Relaxed crystal structures

C2F6 (R-3), relaxed in r2SCAN+rVV10:
{"group": "R-3", "cell": {"a": 4.601, "c": 15.066}, "sites": [["C", "6c", 0, 0, 0.0513], ["F", "18f", 0.2693, -0.0062, 0.0811]]}

CAsOF7 (Cm), relaxed in r2SCAN+rVV10:
{"group": "Cm", "cell": {"a": 6.479, "b": 7.571, "c": 5.325, "beta": 102.48}, "sites": [["As", "2a", 0, 0, 0], ["F", "2a", 0.7334, 0, 0.907], ["F", "4b", 0.0095, 0.1588, 0.2347], ["F", "4b", 0.0424, 0.16, 0.7908], ["O", "2a", 0.3284, 0, 0.1102], ["C", "2a", 0.4323, 0, 0.3281], ["F", "2a", 0.3582, 0, 0.5318], ["F", "2a", 0.6342, 0, 0.3783]]}

CAsOF7 (P1), relaxed in r2SCAN+rVV10:
{"group": "P1", "cell": {"a": 5.241, "b": 4.815, "c": 5.373, "alpha": 85.88, "beta": 109.94, "gamma": 100.02}, "sites": [["As", "1a", 0, 0, 0], ["F", "1a", 0.7298, 0.7363, 0.8984], ["F", "1a", 0.8538, 0.1751, 0.1697], ["F", "1a", 0.1628, 0.8308, 0.2922], ["F", "1a", 0.8895, 0.215, 0.7296], ["F", "1a", 0.2016, 0.8745, 0.8568], ["O", "1a", 0.3318, 0.3216, 0.1181], ["C", "1a", 0.4377, 0.426, 0.3351], ["F", "1a", 0.3619, 0.3555, 0.5358], ["F", "1a", 0.6462, 0.6214, 0.3845]]}

KCOF3 (P-3m1), relaxed in r2SCAN+rVV10:
{"group": "P-3m1", "cell": {"a": 5.556, "c": 7.123}, "sites": [["K", "2d", "2/3", "1/3", 0.2754], ["O", "2d", "1/3", "2/3", 0.0835], ["C", "2d", "1/3", "2/3", 0.2529], ["F", "6i", 0.2013, 0.4026, 0.3454]]}

CH2O2F2 (C2/c), relaxed in r2SCAN:
{"group": "C2/c", "cell": {"a": 7.549, "b": 7.312, "c": 4.989, "beta": 87.32}, "sites": [["C", "4e", 0, 0.1878, 0.25], ["O", "8f", 0.147, 0.0878, 0.1764], ["F", "8f", 0.0324, 0.2971, 0.4602], ["H", "8f", 0.1738, 0.0105, 0.3296]]}

CHOF3 (Cmc21), relaxed in r2SCAN+rVV10:
{"group": "Cmc2_1", "cell": {"a": 7.264, "b": 7.481, "c": 4.603}, "sites": [["C", "4a", 0, 0.2663, 0.52], ["O", "4a", 0, 0.0875, 0.546], ["H", "4a", 0, 0.045, 0.7492], ["F", "4a", 0, 0.306, 0.2378], ["F", "8b", 0.1484, 0.3421, 0.6426]]}

CH2O2F2·HF (P-1), relaxed in r2SCAN+rVV10:
{"group": "P-1", "cell": {"a": 4.769, "b": 4.949, "c": 7.063, "alpha": 74.17, "beta": 90.57, "gamma": 94.93}, "sites": [["C", "2i", 0.1819, 0.9099, 0.7841], ["O", "2i", 0.2903, 0.1546, 0.8161], ["O", "2i", 0.9017, 0.8639, 0.8206], ["F", "2i", 0.3152, 0.6868, 0.9037], ["F", "2i", 0.2472, 0.912, 0.6002], ["F", "2i", 0.7183, 0.4793, 0.6531], ["H", "2i", 0.2289, 0.1676, 0.9464], ["H", "2i", 0.8217, 0.7111, 0.7641], ["H", "2i", 0.5567, 0.3539, 0.7074]]}

CH2O2F2·HF (P-1), relaxed in r2SCAN0:
{"group": "P-1", "cell": {"a": 4.935, "b": 5.132, "c": 7.222, "alpha": 74.94, "beta": 90.86, "gamma": 97.4}, "sites": [["C", "2i", 0.1876, 0.9058, 0.7876], ["O", "2i", 0.2989, 0.1362, 0.8294], ["O", "2i", 0.9179, 0.8544, 0.827], ["F", "2i", 0.3129, 0.6921, 0.8892], ["F", "2i", 0.243, 0.9259, 0.6053], ["F", "2i", 0.7129, 0.4708, 0.6692], ["H", "2i", 0.2276, 0.1502, 0.9512], ["H", "2i", 0.8342, 0.708, 0.7724], ["H", "2i", 0.5571, 0.3479, 0.721]]}

Al(CO3)F (P-6), relaxed in r2SCAN+rVV10:
{"group": "P-6", "cell": {"a": 4.829, "c": 3.619}, "sites": [["Al", "1a", 0, 0, 0], ["F", "1b", 0, 0, 0.5], ["C", "1c", "1/3", "2/3", 0], ["O", "3j", 0.3329, 0.4021, 0]]}

CH2O2F2·HF (P-1), relaxed in r2SCAN+rVV10:
{"group": "P-1", "cell": {"a": 5.357, "b": 5.366, "c": 6.216, "alpha": 91.62, "beta": 103.72, "gamma": 85.46}, "sites": [["C", "2i", 0.136, 0.2123, 0.8406], ["O", "2i", 0.1595, 0.9794, 0.7469], ["O", "2i", 0.9077, 0.2641, 0.8972], ["F", "2i", 0.3239, 0.234, 0.0275], ["F", "2i", 0.1714, 0.3785, 0.6948], ["F", "2i", 0.588, 0.2307, 0.5136], ["H", "2i", 0.1367, 0.8572, 0.8548], ["H", "2i", 0.7692, 0.258, 0.7598], ["H", "2i", 0.6711, 0.1316, 0.4156]]}

CH2O2F2·HF (P21), relaxed in r2SCAN+rVV10:
{"group": "P2_1", "cell": {"a": 4.865, "b": 4.634, "c": 7.582, "beta": 111.41}, "sites": [["C", "2a", 0.0558, 0, 0.2712], ["O", "2a", 0.0848, 0.9095, 0.1078], ["O", "2a", 0.7728, 0.0034, 0.269], ["F", "2a", 0.1546, 0.2741, 0.3115], ["F", "2a", 0.2286, 0.8308, 0.4107], ["F", "2a", 0.5474, 0.4846, 0.1401], ["H", "2a", -0.006, 0.0542, 0.0088], ["H", "2a", 0.6737, 0.8193, 0.2195], ["H", "2a", 0.6215, 0.2983, 0.1954]]}
